Relaxed surfaces of La5Ba2CaGa12 (R-3m)

Miller indices refer to the conventional cell with roughly a = 4.3 Å, c = 103.4 Å. A slab's termination, or an adsorbate's site, needn't be the most stable one. Unless it was free, the lattice is the bulk crystal's, which may come from another functional.

A (0001) slab (2 Ba, 1 Ca, 12 Ga and 5 La atoms), relaxed in r2SCAN+rVV10 with the first 15 atoms held:
20
Lattice="4.2939 0 0 -2.147 3.7186 0 0 0 46.6797" pbc="T T F"
Ga 0 0 14.14
Ga 0 2.479 14.055
La 2.147 1.24 16.269
Ga 0 0 18.49
Ga 0 2.479 18.534
La 2.147 1.24 20.737
Ga 0 0 22.959
Ga 0 2.479 22.964
La 2.147 1.24 25.189
Ga 0 0 27.415
Ga 0 2.479 27.42
La 2.147 1.24 29.642
Ga 0 0 31.845
Ga 0 2.479 31.889
La 2.147 1.24 34.11
Ca 0 0 7.952
Ba 2.147 1.24 11.585
Ga 0 2.479 36.242
Ga 0 0 36.328
Ba 2.147 1.24 38.726

A (11-20) slab (10 Ba, 5 Ca, 60 Ga and 25 La atoms), relaxed in r2SCAN+rVV10 with the first 20 atoms held:
100
Lattice="7.4373 0 0 2.4791 34.5789 0 0 0 24.3878" pbc="T T F"
La 0 0 12.194
Ga 2.479 2.226 12.194
Ga 4.958 2.231 12.194
La 7.437 4.452 12.194
Ga 2.479 6.655 12.194
Ga 4.958 6.699 12.194
La 7.437 8.921 12.194
Ga 4.958 11.05 12.194
Ga 2.479 11.134 12.194
Ba 7.437 13.59 12.194
Ca 4.958 17.289 12.194
Ba 2.479 20.989 12.194
Ga 7.437 23.445 12.194
Ga 4.958 23.529 12.194
La 2.479 25.658 12.194
Ga 4.958 27.88 12.194
Ga 7.437 27.924 12.194
La 2.479 30.126 12.194
Ga 4.958 32.348 12.194
Ga 7.437 32.353 12.194
Ba 7.236 12.68 7.284
Ba 2.68 21.899 7.284
Ga 4.965 10.133 7.652
Ga 4.951 24.446 7.652
Ga 2.481 2.578 7.83
Ga 2.483 6.261 7.761
Ga 4.95 7.089 7.797
La 7.657 8.637 7.801
Ga 2.556 10.889 7.782
Ga 7.36 23.69 7.782
La 2.259 25.942 7.801
Ga 4.966 27.49 7.797
Ga 7.434 28.317 7.761
Ga 7.435 32.001 7.83
La 0 0 7.916
Ga 4.949 2.129 7.87
La 7.337 4.445 7.882
La 2.579 30.134 7.882
Ga 4.967 32.45 7.87
Ca 4.958 17.289 8.484
Ba 3.729 13.378 9.842
Ba 6.187 21.201 9.842
La 3.719 0 10.027
Ga 1.259 2.17 10.025
Ga 6.202 2.237 10.032
Ga 1.256 6.643 10.03
Ga 6.197 6.611 10.017
Ga 1.23 11.004 9.962
Ga 6.165 10.95 9.957
Ga 3.751 23.628 9.957
Ga 8.686 23.575 9.962
Ga 8.661 27.936 10.03
Ga 3.719 27.968 10.017
Ga 3.714 32.342 10.032
Ga 8.658 32.409 10.025
La 3.759 4.455 10.127
La 6.157 30.124 10.127
La 3.65 8.832 10.193
Ca 1.24 17.289 10.201
La 6.266 25.747 10.193
La 3.65 8.832 14.195
Ca 1.24 17.289 14.186
La 6.266 25.747 14.195
La 3.759 4.455 14.261
La 6.157 30.124 14.261
La 3.719 0 14.361
Ga 1.259 2.17 14.363
Ga 6.202 2.237 14.356
Ga 1.256 6.643 14.358
Ga 6.197 6.611 14.371
Ga 1.23 11.004 14.426
Ga 6.165 10.95 14.43
Ga 3.751 23.628 14.43
Ga 8.686 23.575 14.426
Ga 8.661 27.936 14.358
Ga 3.719 27.968 14.371
Ga 3.714 32.342 14.356
Ga 8.658 32.409 14.363
Ba 3.729 13.378 14.546
Ba 6.187 21.201 14.546
Ca 4.958 17.289 15.903
La 0 0 16.471
Ga 4.949 2.129 16.518
La 7.337 4.445 16.506
La 2.579 30.134 16.506
Ga 4.967 32.45 16.518
Ga 2.481 2.578 16.558
Ga 2.483 6.261 16.627
Ga 4.95 7.089 16.591
La 7.657 8.637 16.587
Ga 2.556 10.889 16.606
Ga 7.36 23.69 16.606
La 2.259 25.942 16.587
Ga 4.966 27.49 16.591
Ga 7.434 28.317 16.627
Ga 7.435 32.001 16.558
Ga 4.965 10.133 16.736
Ga 4.951 24.446 16.736
Ba 7.236 12.68 17.104
Ba 2.68 21.899 17.104

A (0 1 -1 11) slab (6 Ba, 3 Ca, 36 Ga and 15 La atoms), relaxed in r2SCAN+rVV10 with the first 22 atoms held:
60
Lattice="4.2939 0 0 2.147 37.1701 0 0 0 25.9538" pbc="T T F"
Ga 2.147 5.278 11.135
Ga 2.147 32.88 11.359
La 4.294 2.842 11.507
Ga 4.294 23.249 11.559
La 4.294 30.35 11.694
Ga 2.147 0.28 11.829
La 2.147 20.687 11.881
Ga 2.147 27.82 12.029
Ga 4.294 18.251 12.253
Ga 2.147 37.036 12.999
Ba 4.294 7.186 13.22
Ga 4.294 27.37 13.184
La 4.294 34.492 13.328
Ca 2.147 11.082 13.424
Ga 2.147 17.718 13.376
Ga 2.147 4.447 13.472
La 2.147 24.843 13.52
Ba 4.294 14.979 13.628
Ga 2.147 31.965 13.664
Ga 4.294 22.299 13.849
Ga 4.294 3.913 14.594
Ga 4.294 31.516 14.819
Ga 4.294 34.08 7.865
Ga 2.147 24.534 8.07
La 2.147 4.066 8.177
La 2.147 31.726 8.162
Ga 4.294 1.924 8.442
La 4.294 22.165 8.362
Ga 4.294 29.509 8.635
Ga 2.147 19.977 8.775
Ga 2.147 1.235 9.538
Ba 2.146 8.319 9.512
Ga 2.147 28.797 9.695
Ga 4.294 5.718 9.818
La 2.147 35.839 9.816
Ga 4.294 19.258 9.881
Ba 2.148 16.601 10.009
La 4.294 26.242 10.032
Ga 4.294 33.344 10.226
Ca 4.295 12.254 10.394
Ga 2.147 23.733 10.423
La 2.147 1.42 14.728
Ga 2.147 21.859 14.998
La 2.147 28.945 15.184
La 4.294 19.323 15.374
Ga 2.147 36.162 15.389
Ga 4.294 26.406 15.526
Ga 2.147 16.908 15.767
Ca 4.294 10.05 16.463
Ga 4.294 35.287 16.48
Ga 2.147 25.676 16.575
Ga 4.295 16.147 16.704
La 2.147 33.009 16.844
La 4.294 23.445 17.044
Ga 4.294 1.161 17.106
Ba 2.147 4.015 17.101
Ga 4.292 30.685 17.163
Ga 2.147 21.086 17.354
Ba 2.147 13.865 17.562
Ga 2.148 0.22 17.903

A (11-26) slab (10 Ba, 5 Ca, 60 Ga and 25 La atoms), relaxed in r2SCAN+rVV10 with the first 42 atoms held:
100
Lattice="7.4373 0 0 2.4791 34.8445 0 0 0 27.6719" pbc="T T F"
Ca 4.958 15.57 11.705
La 6.198 32.993 11.705
Ga 1.24 0.362 11.98
Ga 6.198 0.357 11.98
Ba 2.479 19.241 12.161
La 3.719 2.567 12.254
Ga 1.24 4.796 12.531
Ga 6.198 4.752 12.525
Ga 7.437 21.678 12.464
Ga 4.958 21.763 12.474
La 2.479 23.875 12.737
La 3.719 7.001 12.805
Ga 4.958 26.08 13.01
Ga 7.437 26.123 13.016
Ga 1.24 9.113 13.067
Ga 6.198 9.197 13.077
La 2.479 28.309 13.287
Ba 3.719 11.635 13.38
Ga 4.958 30.514 13.561
Ga 7.437 30.519 13.562
Ca 1.24 15.306 13.836
La 2.479 32.728 13.836
Ga 2.479 0.092 14.11
Ga 4.958 0.097 14.111
Ba 6.198 18.977 14.292
La 7.437 2.302 14.385
Ga 3.719 21.414 14.594
Ga 8.677 21.498 14.605
Ga 2.479 4.488 14.656
Ga 4.958 4.532 14.661
La 7.437 6.736 14.935
La 6.198 23.611 14.867
Ga 8.677 25.815 15.141
Ga 3.719 25.859 15.146
Ga 4.958 8.849 15.198
Ga 2.479 8.933 15.208
La 6.198 28.045 15.418
Ba 7.437 11.37 15.511
Ga 8.677 30.249 15.692
Ga 3.719 30.255 15.692
Ca 4.958 15.041 15.967
La 6.198 32.463 15.967
Ba 2.67 21 7.314
Ga 7.31 22.523 8.086
Ga 4.932 23.399 8.071
La 2.207 24.793 8.408
Ga 4.97 26.264 8.601
Ga 7.412 27.218 8.661
La 2.623 28.861 9.007
Ga 7.415 30.567 9.154
Ga 4.96 31.325 9.252
La 2.414 33.222 9.574
Ga 2.458 0.327 9.748
Ga 4.954 0.883 9.836
Ba 6.187 19.762 9.79
La 7.498 2.807 10.119
Ca 1.239 15.877 10.123
Ga 3.751 22.12 10.237
Ga 8.664 22.141 10.233
Ga 4.976 4.754 10.287
Ga 2.463 5.279 10.37
La 7.342 7.174 10.662
Ba 7.522 11.477 10.661
Ga 2.451 9.037 10.762
La 6.247 24.214 10.793
Ga 4.881 9.462 10.932
Ga 3.709 26.434 10.86
Ga 8.641 26.41 10.864
La 6.134 28.56 11.28
Ga 3.718 30.74 11.401
Ga 8.654 30.838 11.397
Ga 3.742 34.618 16.274
Ga 8.677 34.716 16.271
La 3.782 2.052 16.392
Ga 5.035 21.149 16.74
Ga 1.275 4.201 16.807
Ga 6.208 4.177 16.812
La 3.67 6.398 16.879
Ga 7.465 21.575 16.91
Ba 2.395 19.135 17.011
La 2.575 23.437 17.009
Ga 7.453 25.332 17.302
Ga 1.252 8.47 17.439
Ga 6.165 8.491 17.435
Ga 4.94 25.857 17.385
Ca 1.24 14.734 17.548
La 2.418 27.805 17.552
Ga 4.962 29.729 17.836
Ba 3.73 10.849 17.882
Ga 7.458 30.285 17.924
La 2.544 32.234 18.098
Ga 7.435 34.131 18.42
Ga 2.501 0.045 18.517
La 7.294 1.751 18.664
Ga 2.504 3.393 19.011
Ga 4.946 4.347 19.071
La 7.71 5.818 19.264
Ga 4.984 7.213 19.601
Ga 2.607 8.088 19.586
Ba 7.246 9.611 20.358

A (1 1 -2 12) slab (10 Ba, 5 Ca, 60 Ga and 25 La atoms), relaxed in r2SCAN+rVV10 with the first 60 atoms held:
100
Lattice="7.4373 0 0 2.4791 35.6294 0 0 0 30.686" pbc="T T F"
La 6.198 24.581 12.186
La 2.479 33.741 12.249
Ga 7.437 17.579 12.659
Ga 4.958 17.661 12.68
Ga 3.719 26.742 12.723
Ga 8.677 26.737 12.722
Ga 2.479 0.249 12.78
Ga 4.958 0.292 12.79
La 2.479 19.727 13.193
La 7.437 2.448 13.326
Ca 1.24 11.087 13.259
La 6.198 28.902 13.259
Ga 4.958 21.883 13.728
Ga 7.437 21.926 13.739
Ga 4.958 4.514 13.839
Ga 3.719 31.067 13.797
Ga 8.677 31.062 13.796
Ga 2.479 4.596 13.859
Ba 6.198 14.678 14.151
La 2.479 24.063 14.27
La 6.198 33.223 14.333
Ba 7.437 6.98 14.451
Ga 3.719 17.061 14.743
Ga 1.24 17.143 14.763
Ga 4.958 26.219 14.805
Ga 7.437 26.225 14.807
Ga 3.719 35.404 14.874
Ga 8.677 35.361 14.863
Ca 4.958 10.57 15.343
La 6.198 19.209 15.277
La 2.479 28.385 15.343
La 3.719 1.93 15.41
Ga 3.719 21.408 15.823
Ga 8.677 21.365 15.812
Ga 1.24 3.996 15.923
Ga 6.198 4.079 15.943
Ga 4.958 30.544 15.879
Ga 7.437 30.55 15.881
Ba 2.479 14.16 16.235
La 6.198 23.546 16.353
La 2.479 32.706 16.416
Ba 3.719 6.462 16.535
Ga 7.437 16.544 16.827
Ga 4.958 16.626 16.847
Ga 3.719 25.707 16.89
Ga 8.677 25.702 16.889
Ga 4.958 34.844 16.947
Ga 7.437 34.886 16.958
Ca 1.24 10.052 17.427
La 2.479 18.692 17.36
La 6.198 27.867 17.427
La 7.437 1.413 17.493
Ga 4.958 20.848 17.896
Ga 7.437 20.891 17.906
Ga 4.958 3.479 18.006
Ga 2.479 3.561 18.027
Ga 3.719 30.032 17.964
Ga 8.677 30.027 17.963
La 2.479 23.028 18.437
La 6.198 32.188 18.5
Ba 2.661 17.49 7.457
Ga 7.324 18.951 8.406
Ga 4.945 19.799 8.492
La 2.235 21.141 8.997
Ga 4.992 22.59 9.369
Ga 7.448 23.474 9.494
Ca 1.289 12.344 9.684
Ba 6.183 16.018 9.75
La 2.613 25.133 10.088
Ga 3.761 18.308 10.476
Ga 8.662 18.356 10.496
Ga 7.466 26.914 10.451
Ga 4.969 27.51 10.645
La 2.413 29.383 11.171
La 6.244 20.303 11.304
Ca 4.979 11.648 11.537
Ga 3.729 22.503 11.632
Ga 8.66 22.471 11.635
Ga 4.927 31.345 11.592
Ga 7.424 31.732 11.732
Ba 2.498 15.37 11.939
Ba 7.422 5.745 18.757
Ga 4.972 25.036 18.953
Ga 3.733 34.284 19.046
Ga 8.665 34.268 19.05
Ga 7.469 25.433 19.098
La 3.671 0.817 19.38
La 2.548 27.386 19.516
Ga 7.426 29.244 20.045
Ga 1.24 2.739 20.213
Ga 6.149 2.831 20.239
Ga 4.929 29.858 20.241
La 2.328 31.613 20.597
Ba 3.693 4.934 20.98
Ga 4.938 33.241 21.194
Ga 7.39 34.114 21.294
La 2.708 35.545 21.687
Ga 4.918 1.172 22.214
Ga 2.544 2.077 22.335
Ba 7.151 3.366 23.322

A (11-29) slab (10 Ba, 5 Ca, 60 Ga and 25 La atoms), relaxed in r2SCAN+rVV10 with the first 49 atoms held:
100
Lattice="7.4373 0 0 -1.2395 35.1737 0 0 0 29.2198" pbc="T T F"
Ba 2.479 17.489 12.121
Ga 1.24 29.049 12.091
Ga 1.24 7.324 12.412
Ga 6.198 7.408 12.427
La 6.198 31.242 12.499
Ga 0 19.903 12.571
Ga 4.958 19.986 12.587
Ba 3.719 9.822 12.877
Ga 1.24 33.43 12.907
Ga 3.719 33.435 12.908
La 2.479 22.079 12.976
La 0 0.446 13.315
Ga 0 24.306 13.391
Ga 4.958 24.263 13.383
Ca 1.24 13.459 13.555
Ga 2.479 2.611 13.718
Ga 4.958 2.654 13.726
La 2.479 26.472 13.795
La 0 4.838 14.133
Ba 6.198 17.096 14.232
Ga 0 28.661 14.202
Ga 4.958 28.656 14.201
Ga 4.958 6.931 14.523
Ga 2.479 7.015 14.538
La 2.479 30.849 14.61
Ga 3.719 19.51 14.682
Ga 1.24 19.593 14.697
Ba 0 9.429 14.988
Ga 0 33.042 15.018
Ga 4.958 33.037 15.017
La 6.198 21.686 15.087
La 3.719 0.053 15.425
Ga 1.24 23.87 15.494
Ga 3.719 23.913 15.502
Ca 4.958 13.066 15.665
Ga 6.198 2.218 15.829
Ga 1.24 2.261 15.837
La 6.198 26.079 15.905
La 3.719 4.445 16.243
Ba 2.479 16.702 16.343
Ga 1.24 28.263 16.312
Ga 3.719 28.268 16.313
Ga 1.24 6.538 16.633
Ga 6.198 6.621 16.649
La 6.198 30.456 16.721
Ga 0 19.117 16.792
Ga 4.958 19.2 16.808
Ba 3.719 9.036 17.099
Ga 3.719 32.649 17.129
Ba 2.74 19.714 7.325
Ga -0.101 21.057 8.225
Ga 4.97 21.984 8.276
La 2.215 23.301 8.72
Ga 4.989 24.747 9.006
Ga -0.015 25.699 9.107
La 2.642 27.289 9.558
Ba 6.187 18.223 9.784
Ga 0.002 28.977 9.819
Ga 4.976 29.712 9.952
Ga 1.235 20.503 10.36
Ga 3.758 20.472 10.357
La 2.41 31.576 10.39
Ga 4.926 33.532 10.675
Ga -0.014 34.017 10.807
La 6.25 22.539 11.063
La 3.757 0.81 11.203
Ga 1.208 24.732 11.264
Ga 3.714 24.745 11.259
Ga 1.255 2.869 11.541
Ga 6.183 3.141 11.601
La 6.138 26.844 11.812
Ca 5.048 13.961 11.928
La 3.714 5.208 12.032
Ga 3.73 29.017 12.063
La 2.484 21.317 17.189
Ga 1.229 32.684 17.158
Ca 1.147 12.585 17.421
La -1.18 34.859 17.412
Ga 0.014 23.379 17.618
Ga 4.943 23.649 17.678
Ga 2.482 1.783 17.964
Ga 4.989 1.808 17.96
La 2.441 25.712 18.018
La -0.048 3.99 18.165
Ga 4.971 27.683 18.412
Ga 0.03 28.158 18.541
Ga 4.971 6.028 18.838
Ga 2.441 6.062 18.843
La 2.545 30.122 18.829
Ca 4.78 12.212 19.331
Ga -0.017 31.999 19.264
Ba 0.006 8.411 19.425
Ga 4.956 32.72 19.396
La 2.33 34.431 19.665
Ga 6.22 0.878 20.108
Ga 1.226 1.819 20.234
La 3.982 3.295 20.499
Ga 1.267 4.686 20.926
Ga 6.33 5.554 20.954
Ba 3.54 7.057 21.803

A (1 1 -2 12) slab (10 Ba, 5 Ca, 60 Ga and 25 La atoms), relaxed in r2SCAN+rVV10 with the first 36 atoms held:
100
Lattice="7.4373 0 0 2.4791 35.6294 0 0 0 26.1556" pbc="T T F"
Ga 2.479 1.125 11.531
Ga 4.958 1.13 11.532
Ga 3.719 27.618 11.474
Ga 8.677 27.575 11.463
Ga 1.24 10.206 11.574
Ga 6.198 10.289 11.594
Ba 2.479 20.37 11.886
La 6.198 29.756 12.005
La 7.437 3.286 12.067
Ba 3.719 12.672 12.186
Ga 4.958 22.836 12.498
Ga 7.437 22.753 12.478
Ga 3.719 31.917 12.541
Ga 8.677 31.912 12.54
Ga 2.479 5.424 12.598
Ga 4.958 5.467 12.609
La 2.479 24.902 13.011
La 7.437 7.623 13.144
Ca 1.24 16.262 13.078
La 6.198 34.077 13.078
Ga 4.958 27.058 13.547
Ga 1.24 0.613 13.616
Ga 6.198 0.607 13.614
Ga 7.437 27.1 13.557
Ga 4.958 9.689 13.657
Ga 2.479 9.771 13.678
Ba 6.198 19.852 13.969
La 2.479 29.238 14.088
La 3.719 2.769 14.151
Ba 7.437 12.155 14.27
Ga 3.719 22.236 14.561
Ga 8.677 22.318 14.582
Ga 4.958 31.394 14.624
Ga 7.437 31.4 14.625
Ga 1.24 4.949 14.693
Ga 6.198 4.906 14.682
Ba 3.673 12.653 7.331
La 7.436 4.392 8.058
Ga 7.333 25.057 8.269
Ga 2.678 35.557 8.329
Ga 2.482 6.444 8.371
Ga 4.96 6.484 8.391
Ga 5.044 24.252 8.468
Ga 2.936 32.98 8.471
La 2.609 26.114 8.769
La 7.451 8.597 8.989
La 6.167 35.124 9.055
Ga 7.444 27.742 9.23
Ga 6.122 1.747 9.319
Ga 4.968 28.161 9.347
Ga 1.355 1.881 9.386
Ga 4.991 10.742 9.448
Ca 1.539 16.903 9.376
Ga 2.459 10.74 9.469
Ba 6.35 21.358 9.453
Ba 7.44 13.009 9.839
La 2.415 30.216 9.862
La 3.758 3.8 10.034
Ga 3.658 23.341 10.315
Ga 8.622 23.717 10.397
Ga 4.887 32.563 10.404
Ga 7.49 32.605 10.44
Ga 1.268 5.975 10.527
Ga 6.196 5.952 10.521
La 3.736 8.131 11.049
Ca 5.169 16.712 11.116
La 6.136 25.47 11.187
La 2.449 34.64 11.205
La 3.78 7.054 14.968
Ca 4.748 15.813 15.04
La 2.509 33.513 14.951
La 6.18 24.394 15.106
Ga 8.649 26.549 15.629
Ga 3.72 26.572 15.635
Ga 4.905 35.549 15.716
Ga 1.294 8.807 15.758
Ga 6.258 9.184 15.841
Ga 7.508 35.591 15.752
La 6.159 28.724 16.122
La 7.501 2.308 16.294
Ba 2.476 19.516 16.317
Ba 3.567 11.166 16.703
Ga 4.926 21.783 16.708
Ga 7.458 21.784 16.686
Ga 4.949 4.363 16.808
Ca 8.378 15.622 16.78
Ga 8.562 30.644 16.77
Ga 3.794 30.778 16.836
Ga 2.473 4.782 16.926
La 6.228 33.029 17.101
La 2.465 23.927 17.166
La 7.307 6.41 17.387
Ga 4.873 8.273 17.687
Ga 9.459 35.174 17.685
Ga 4.957 26.04 17.765
Ga 7.434 26.08 17.784
Ga 2.28 32.597 17.826
Ga 2.583 7.467 17.887
La 2.481 28.132 18.098
Ba 6.243 19.872 18.824

A (11-23) slab (10 Ba, 5 Ca, 60 Ga and 25 La atoms), relaxed in r2SCAN+rVV10 with the first 36 atoms held:
100
Lattice="7.4373 0 0 -1.2395 34.6455 0 0 0 26.2849" pbc="T T F"
Ga 2.479 6.11 11.297
Ga 4.958 6.154 11.3
La 0 8.371 11.438
Ga 4.958 10.496 11.57
Ga 2.479 10.581 11.575
Ba 0 13.032 11.727
Ca 4.958 16.724 11.956
Ba 2.479 20.416 12.186
Ga 0 22.867 12.338
Ga 4.958 22.952 12.343
La 2.479 25.077 12.475
Ga 0 27.338 12.615
Ga 4.958 27.294 12.613
La 2.479 29.536 12.752
Ga 0 31.759 12.89
Ga 4.958 31.754 12.89
La 2.479 33.98 13.028
Ga 1.24 1.561 13.166
Ga 6.198 1.556 13.166
La 3.719 3.779 13.304
Ga 1.24 6.021 13.443
Ga 6.198 5.977 13.44
La 3.719 8.238 13.581
Ga 1.24 10.363 13.713
Ga 6.198 10.448 13.718
Ba 3.719 12.899 13.87
Ca 1.24 16.591 14.099
Ba 6.198 20.283 14.329
Ga 3.719 22.734 14.481
Ga 1.24 22.819 14.486
La 6.198 24.944 14.618
Ga 1.24 27.161 14.756
Ga 3.719 27.205 14.758
La 6.198 29.403 14.895
Ga 1.24 31.621 15.032
Ga 3.719 31.626 15.033
Ba 2.672 21.866 7.248
Ga 4.936 24.316 7.844
Ga -0.125 23.44 7.912
La 2.21 25.729 8.103
Ga 4.977 27.21 8.201
Ga -0.019 28.168 8.197
La 2.63 29.828 8.446
Ga -0.011 31.535 8.482
Ga 4.981 32.337 8.548
La 2.407 34.194 8.74
Ga 6.195 1.434 8.786
Ga 1.218 2.122 8.852
La 3.779 4.011 9.015
Ga 1.24 5.923 9.08
Ga 6.178 6.484 9.11
Ba 3.781 12.71 9.103
La 3.624 8.403 9.291
Ga 6.162 10.311 9.284
Ga 1.159 10.72 9.413
Ba 6.186 20.79 9.785
Ga 1.227 23.192 10.083
Ga 3.752 23.18 10.089
Ca 1.319 16.877 10.259
Ga 1.205 27.494 10.45
Ga 3.712 27.515 10.444
La 6.248 25.295 10.514
La 6.136 29.662 10.732
Ga 3.728 31.842 10.718
Ga 1.229 31.919 10.711
La -1.195 34.091 10.948
Ga 2.473 1.61 10.989
Ga 4.965 1.714 10.995
La -0.052 3.891 11.206
La 6.142 33.863 15.112
Ga 4.965 1.388 15.341
Ga 2.467 1.473 15.335
La 0.055 3.652 15.333
La -0.062 8.018 15.546
Ga 2.48 5.798 15.613
Ga 4.983 5.828 15.608
Ca 5.03 16.429 15.94
Ga 2.444 10.073 15.957
Ga 4.949 10.145 15.968
Ba 0.015 12.476 16.276
Ga 5.035 22.604 16.637
Ga 0.03 23.004 16.768
La 2.569 24.9 16.767
Ga 0.015 26.827 16.941
Ba 2.408 20.59 17.012
Ga 4.943 27.339 16.988
La 2.42 29.303 17.036
Ga 4.957 31.242 17.205
Ga 0.001 31.849 17.242
La 2.544 33.754 17.31
Ga 1.212 0.98 17.5
Ga 6.201 1.768 17.569
La 3.569 3.487 17.606
Ca 1.432 16.175 17.691
Ga 6.204 5.171 17.851
Ga 1.208 6.121 17.86
La 3.958 7.606 17.962
Ga 6.275 9.853 18.142
Ga 1.241 9.043 18.212
Ba 3.493 11.568 18.764

A (11-23) slab (10 Ba, 5 Ca, 60 Ga and 25 La atoms), relaxed in r2SCAN+rVV10 with the first 39 atoms held:
100
Lattice="7.4373 0 0 -1.2395 34.6455 0 0 0 26.3763" pbc="T T F"
Ba 6.198 20.815 11.343
Ga 3.719 23.267 11.496
Ga 1.24 23.351 11.501
La 6.198 25.476 11.633
Ga 1.24 27.693 11.771
Ga 3.719 27.737 11.773
La 6.198 29.935 11.91
Ga 1.24 32.153 12.047
Ga 3.719 32.158 12.048
La 6.198 34.379 12.186
Ga 2.479 1.955 12.324
Ga 4.958 1.96 12.324
La 0 4.178 12.462
Ga 2.479 6.376 12.598
Ga 4.958 6.42 12.601
La 0 8.637 12.738
Ga 2.479 10.847 12.876
Ga 4.958 10.762 12.87
Ba 0 13.298 13.028
Ca 4.958 16.99 13.257
Ba 2.479 20.682 13.486
Ga 0 23.133 13.639
Ga 4.958 23.218 13.644
La 2.479 25.343 13.776
Ga 0 27.604 13.916
Ga 4.958 27.56 13.913
La 2.479 29.802 14.053
Ga 0 32.025 14.191
Ga 4.958 32.02 14.19
La 2.479 34.246 14.329
Ga 1.24 1.827 14.467
Ga 6.198 1.822 14.466
La 3.719 4.045 14.604
Ga 6.198 6.243 14.741
Ga 1.24 6.287 14.744
La 3.719 8.504 14.881
Ga 1.24 10.629 15.013
Ga 6.198 10.714 15.018
Ba 3.719 13.165 15.171
Ga 4.889 2.057 8.04
Ga 2.464 2.657 7.987
Ba -0.217 12.624 8.036
La 7.425 0.101 8.1
Ga 2.488 6.217 8.12
La -0.132 4.454 8.175
Ga 4.934 7.091 8.229
La 0.229 8.584 8.322
Ga 4.956 10.042 8.261
Ga 2.556 10.821 8.431
Ba 2.524 21.382 8.813
Ga 4.937 23.667 9.276
Ga -0.059 23.412 9.353
Ca 5.183 17.06 9.545
La 2.445 25.678 9.485
Ga 4.949 27.792 9.596
Ga 0.027 27.923 9.591
La 2.488 30.099 9.782
Ga 0.024 32.434 9.828
Ga 4.922 32.444 9.851
La 2.455 34.503 10.053
Ga 1.267 2.067 10.166
Ga 6.185 2.144 10.181
La 3.755 4.32 10.432
Ga 1.261 6.486 10.43
Ga 6.194 6.471 10.42
Ga 1.228 10.815 10.616
Ga 6.162 10.775 10.616
Ba 3.724 13.185 10.584
La 3.66 8.669 10.776
Ca 1.411 17.092 11.264
Ca 1.074 16.891 15.251
La 6.255 25.303 15.749
Ba 6.183 20.791 15.925
Ga 1.25 23.159 15.897
Ga 3.753 23.211 15.899
La 6.142 29.568 15.957
Ga 3.737 27.442 16.085
Ga 1.244 27.451 16.079
Ga 1.128 31.594 16.433
Ga 3.668 31.856 16.384
La -1.198 34.194 16.493
Ga 4.938 1.629 16.61
Ga 2.464 1.826 16.679
La -0.032 3.908 16.756
Ga 2.452 5.959 16.93
Ga 4.967 6.306 16.929
La 0.07 8.297 17.024
Ca 4.745 16.913 16.97
Ga 2.561 10.619 17.153
Ga 4.99 10.216 17.254
Ba -0.071 12.57 17.709
Ga -0.084 23.129 18.084
Ga 4.956 23.899 18.242
La 2.252 25.374 18.178
Ga 5.327 31.644 18.171
Ga 5.002 26.847 18.337
La 2.763 29.435 18.348
Ga 0.002 27.811 18.366
Ba 2.687 21.325 18.47
Ga 0.044 30.639 18.732

A (11-29) slab (10 Ba, 5 Ca, 60 Ga and 25 La atoms), relaxed in r2SCAN+rVV10 with the first 36 atoms held:
100
Lattice="7.4373 0 0 -1.2395 35.1737 0 0 0 26.19" pbc="T T F"
Ga 4.958 21.559 11.153
Ba 3.719 11.395 11.444
La 2.479 23.652 11.543
Ga 1.24 35.003 11.474
Ga 3.719 35.008 11.474
La 0 2.018 11.881
Ga 4.958 25.836 11.95
Ga 0 25.879 11.958
Ca 1.24 15.031 12.121
Ga 2.479 4.184 12.285
Ga 4.958 4.227 12.293
La 2.479 28.044 12.361
La 0 6.411 12.699
Ba 6.198 18.668 12.799
Ga 0 30.234 12.769
Ga 4.958 30.229 12.768
Ga 4.958 8.504 13.089
Ga 2.479 8.587 13.105
Ga 3.719 21.082 13.248
La 2.479 32.422 13.177
Ga 1.24 21.166 13.264
Ba 0 11.002 13.555
Ga 0 34.615 13.585
Ga 4.958 34.61 13.584
La 6.198 23.259 13.654
La 3.719 1.625 13.992
Ga 1.24 25.443 14.061
Ga 3.719 25.486 14.069
Ca 4.958 14.638 14.232
Ga 1.24 3.834 14.403
Ga 6.198 3.791 14.395
La 6.198 27.651 14.472
La 3.719 6.018 14.81
Ba 2.479 18.275 14.909
Ga 1.24 29.835 14.879
Ga 3.719 29.841 14.88
Ga 2.479 6.016 7.876
Ba 6.211 20.06 8.166
La 2.465 28.866 8.319
Ga 4.631 4.997 8.389
La 7.179 7.106 8.443
Ga 4.976 30.843 8.508
Ga 2.442 8.708 8.624
Ca 1.254 15.679 8.556
Ga 0.003 31.201 8.551
Ba 0.138 11.301 8.7
Ga 4.835 9.348 8.806
Ga 1.273 22.088 8.963
Ga 3.731 22.125 8.954
La 2.516 33.188 8.956
Ga 1.237 0.011 9.275
Ga 6.196 0.308 9.361
La 6.197 24.14 9.457
La 3.649 2.301 9.732
Ga 1.224 26.38 9.801
Ga 3.755 26.401 9.798
Ga 1.356 4.891 10.141
Ga 6.258 4.566 10.155
Ca 5.05 15.387 10.277
La 6.213 28.417 10.26
Ba 2.474 19.2 10.52
Ga 1.228 30.599 10.658
Ga 3.727 30.655 10.664
La 3.767 6.811 10.838
Ga 1.24 8.925 10.921
Ga 6.179 8.97 10.923
Ga 0.001 21.538 11.116
La 6.172 32.791 11.117
Ga 1.252 8.118 15.244
Ga 6.2 8.146 15.246
La 6.223 32.053 15.237
Ga 0.019 20.702 15.424
Ga 4.959 20.738 15.428
La 2.434 22.849 15.523
Ga 1.231 34.187 15.689
Ga 3.73 34.242 15.694
Ba 3.728 10.481 15.85
Ca 1.117 14.27 15.949
La -0.015 1.251 16.093
Ga 4.836 24.767 16.218
Ga -0.059 25.093 16.201
Ga 2.444 3.269 16.557
Ga 4.972 3.28 16.551
La 2.545 27.371 16.618
La 0.001 5.511 16.897
Ga 0.001 29.363 16.992
Ga 4.961 29.655 17.077
Ga 2.492 7.495 17.426
Ga 4.939 7.575 17.404
La 2.442 31.656 17.397
Ga 1.36 20.285 17.547
Ba 6.073 18.349 17.578
Ga 3.76 20.915 17.72
Ga 4.955 33.643 17.804
Ga -0.018 33.998 17.846
La 6.456 22.545 17.905
La 3.733 0.8 18.034
Ga 1.579 24.669 17.961
Ba 0.034 9.485 18.22
Ga 3.713 23.611 18.49
